Relaxed structures from a DFT study of GeH4 adsorbed on fluorinated β-Ga2O3(010), with 2.9 terminal F and 8.7 bridging F per nm²

They can include metastable forms and reference structures, such as a clean host or a free molecule. Learned potentials proposed many of the starting structures, and made any amorphous part.

A slab (F32Ga48GeH4O56), relaxed in r2SCAN+rVV10 with the first 48 atoms held:
141
Lattice="11.595 0 0 -2.9132 11.8541 0 0 0 27" pbc="T T F"
F 0.421 1.846 5.002
F 6.207 1.847 5.006
F 2.45 10.017 5.001
F 8.243 10.016 5
F 1.438 5.93 5.186
F 7.235 5.929 5.186
F 4.337 5.929 5.371
F 10.134 5.93 5.371
Ga 0.072 5.023 6.224
Ga 5.868 5.022 6.224
Ga 2.802 6.839 6.224
Ga 8.6 6.838 6.224
F 1.545 0.019 6.572
F 7.342 0.02 6.572
Ga 1.179 1.976 6.566
Ga 6.975 1.976 6.567
O 1.456 3.825 6.609
F 4.438 3.794 6.647
O 7.253 3.825 6.608
F 10.237 3.793 6.646
O 1.418 8.035 6.608
O 7.216 8.034 6.609
F -1.565 8.067 6.646
F 4.232 8.066 6.645
Ga 1.692 9.885 6.566
Ga 7.489 9.884 6.566
F 1.327 11.842 6.574
F 7.125 11.844 6.573
O 0.003 5.939 7.832
O 2.871 5.923 7.832
O 5.801 5.938 7.832
O 8.669 5.922 7.832
O 2.711 2.022 7.922
O 8.508 2.022 7.923
Ga 2.882 4.02 7.894
Ga 8.68 4.019 7.893
Ga -0.009 7.841 7.893
Ga 5.79 7.84 7.894
O 0.161 9.838 7.921
O 5.959 9.839 7.92
Ga 4.268 1.071 8.055
Ga 10.066 1.071 8.054
O 0.104 1.823 8.086
O 5.9 1.823 8.087
O 2.77 10.037 8.085
O 8.567 10.038 8.085
Ga -1.396 10.79 8.053
Ga 4.402 10.79 8.053
Ga -0.033 4.848 9.32
Ga 5.764 4.849 9.321
Ga 2.912 7.011 9.322
Ga 8.704 7.013 9.319
O 4.159 3.97 9.373
O 9.957 3.969 9.373
O -1.285 7.891 9.374
O 4.515 7.896 9.374
O 1.538 3.845 9.47
O 7.337 3.848 9.47
O 1.335 8.008 9.468
O 7.135 8.02 9.471
O 4.267 0.058 9.587
O 10.063 0.073 9.604
Ga 1.337 1.854 9.564
Ga 7.142 1.858 9.561
Ga 1.532 10 9.559
Ga 7.328 10.014 9.565
O -1.387 11.798 9.586
O 4.404 11.801 9.584
Ga 2.986 4.072 10.89
Ga 8.786 4.076 10.889
O 0.065 5.864 10.864
O 5.862 5.88 10.856
O 2.809 5.985 10.861
O 8.608 5.99 10.861
Ga -0.11 7.777 10.888
Ga 5.689 7.796 10.893
O 2.794 2.083 10.98
O 8.59 2.084 10.991
O 0.085 9.769 10.981
O 5.883 9.787 10.987
Ga 4.364 1.08 11.127
O 0.173 1.953 11.086
O 5.968 1.965 11.078
O 2.705 9.887 11.075
O 8.491 9.922 11.088
Ga -1.485 10.776 11.127
Ga 4.305 10.777 11.123
Ga 10.161 1.074 11.172
O 4.226 4.116 12.368
O 10.018 4.112 12.377
Ga 0.061 4.85 12.396
Ga 5.852 4.876 12.389
Ga 2.816 6.99 12.397
Ga 8.609 7.015 12.386
O -1.344 7.741 12.365
O 4.446 7.743 12.368
O 1.622 3.909 12.528
O 7.405 3.923 12.518
O 1.259 7.939 12.529
O 7.049 7.955 12.521
O 1.489 0 12.617
O 7.252 0.008 12.612
Ga 1.455 1.9 12.561
Ga 7.243 1.912 12.556
Ga 1.427 9.94 12.552
Ga 7.23 9.973 12.583
O 1.426 11.842 12.614
O 10.131 0.027 12.705
F -0.071 2.141 13.804
O 2.884 2.103 13.839
F 5.689 2.145 13.81
O 0.015 9.736 13.848
F 2.978 9.706 13.808
O 5.794 9.747 13.841
F 8.791 9.686 13.778
O 8.639 2.127 13.853
Ga 3.147 3.951 13.881
Ga 8.903 3.975 13.867
F 0.089 5.928 13.882
F 2.788 5.914 13.882
F 5.886 5.941 13.882
F 8.572 5.936 13.868
Ga -0.266 7.89 13.881
Ga 5.53 7.902 13.88
Ga 4.268 0.905 14.221
Ga -1.358 10.932 14.226
Ga 4.399 10.936 14.212
Ga 10.05 0.969 14.33
F 5.789 -0.001 15.077
F -2.788 11.786 15.105
F 0.039 11.845 15.268
F 5.693 11.829 15.282
F 3.858 4.09 15.47
F 9.575 4.159 15.48
F -0.991 7.751 15.463
F 4.802 7.764 15.461
H 10.372 1.708 15.935
H 8.251 2.303 17.094
Ge 9.701 1.971 17.341
H 10.546 3.093 17.898
H 9.897 0.649 18.061

A slab (F32Ga48GeH4O56), relaxed in r2SCAN+rVV10 with the first 48 atoms held:
141
Lattice="11.595 0 0 -2.9132 11.8541 0 0 0 27" pbc="T T F"
F 0.421 1.846 5.002
F 6.207 1.847 5.006
F 2.45 10.017 5.001
F 8.243 10.016 5
F 1.438 5.93 5.186
F 7.235 5.929 5.186
F 4.337 5.929 5.371
F 10.134 5.93 5.371
Ga 0.072 5.023 6.224
Ga 5.868 5.022 6.224
Ga 2.802 6.839 6.224
Ga 8.6 6.838 6.224
F 1.545 0.019 6.572
F 7.342 0.02 6.572
Ga 1.179 1.976 6.566
Ga 6.975 1.976 6.567
O 1.456 3.825 6.609
F 4.438 3.794 6.647
O 7.253 3.825 6.608
F 10.237 3.793 6.646
O 1.418 8.035 6.608
O 7.216 8.034 6.609
F -1.565 8.067 6.646
F 4.232 8.066 6.645
Ga 1.692 9.885 6.566
Ga 7.489 9.884 6.566
F 1.327 11.842 6.574
F 7.125 11.844 6.573
O 0.003 5.939 7.832
O 2.871 5.923 7.832
O 5.801 5.938 7.832
O 8.669 5.922 7.832
O 2.711 2.022 7.922
O 8.508 2.022 7.923
Ga 2.882 4.02 7.894
Ga 8.68 4.019 7.893
Ga -0.009 7.841 7.893
Ga 5.79 7.84 7.894
O 0.161 9.838 7.921
O 5.959 9.839 7.92
Ga 4.268 1.071 8.055
Ga 10.066 1.071 8.054
O 0.104 1.823 8.086
O 5.9 1.823 8.087
O 2.77 10.037 8.085
O 8.567 10.038 8.085
Ga -1.396 10.79 8.053
Ga 4.402 10.79 8.053
Ga -0.033 4.85 9.321
Ga 5.765 4.847 9.32
Ga 2.906 7.013 9.319
Ga 8.709 7.011 9.322
O 4.159 3.969 9.374
O 9.957 3.97 9.373
O -1.284 7.896 9.374
O 4.513 7.891 9.374
O 1.54 3.849 9.47
O 7.335 3.845 9.47
O 1.338 8.02 9.471
O 7.133 8.008 9.468
O 4.265 0.072 9.605
O 10.065 0.058 9.586
Ga 1.345 1.858 9.561
Ga 7.134 1.854 9.564
Ga 1.531 10.014 9.565
Ga 7.329 10 9.559
O -1.393 11.801 9.584
O 4.41 11.798 9.586
Ga 2.989 4.077 10.889
Ga 8.784 4.072 10.89
O 0.064 5.88 10.856
O 5.862 5.864 10.864
O 2.811 5.991 10.86
O 8.607 5.985 10.86
Ga -0.108 7.796 10.893
Ga 5.688 7.777 10.888
O 2.793 2.084 10.991
O 8.591 2.083 10.98
O 0.085 9.787 10.987
O 5.882 9.769 10.981
Ga 10.162 1.08 11.127
O 0.17 1.965 11.077
O 5.97 1.953 11.087
O 2.693 9.922 11.088
O 8.502 9.888 11.075
Ga -1.493 10.777 11.123
Ga 4.312 10.776 11.127
Ga 4.363 1.074 11.172
O 4.22 4.112 12.378
O 10.023 4.116 12.367
Ga 0.054 4.876 12.389
Ga 5.858 4.851 12.396
Ga 2.811 7.016 12.385
Ga 8.614 6.99 12.396
O -1.351 7.743 12.368
O 4.453 7.741 12.365
O 1.608 3.923 12.517
O 7.42 3.909 12.528
O 7.056 7.939 12.528
O 1.252 7.955 12.521
O 1.455 0.008 12.612
O 7.286 0 12.617
Ga 1.445 1.912 12.556
Ga 7.252 1.9 12.561
Ga 7.224 9.94 12.552
Ga 1.432 9.972 12.583
O 7.223 11.842 12.614
O 4.333 0.027 12.705
F -0.108 2.145 13.809
F 5.726 2.141 13.803
O 8.681 2.103 13.839
O -0.003 9.747 13.841
F 2.994 9.686 13.778
O 5.812 9.736 13.848
F 8.776 9.706 13.808
O 2.841 2.128 13.853
Ga 3.104 3.977 13.867
Ga 8.944 3.951 13.88
F 0.088 5.941 13.882
F 2.774 5.937 13.868
F 5.886 5.928 13.882
F 8.585 5.914 13.881
Ga -0.268 7.902 13.88
Ga 5.532 7.889 13.881
Ga 10.065 0.905 14.221
Ga -1.399 10.936 14.211
Ga 4.439 10.931 14.226
Ga 4.252 0.97 14.329
F 11.585 -0.001 15.077
F 3.009 11.785 15.106
F -0.105 11.829 15.281
F 5.836 11.844 15.268
F 9.656 4.089 15.469
F 3.774 4.16 15.481
F -0.996 7.763 15.462
F 4.807 7.751 15.463
H 4.571 1.711 15.932
H 2.454 2.309 17.097
Ge 3.903 1.972 17.34
H 4.753 3.09 17.896
H 4.101 0.646 18.052
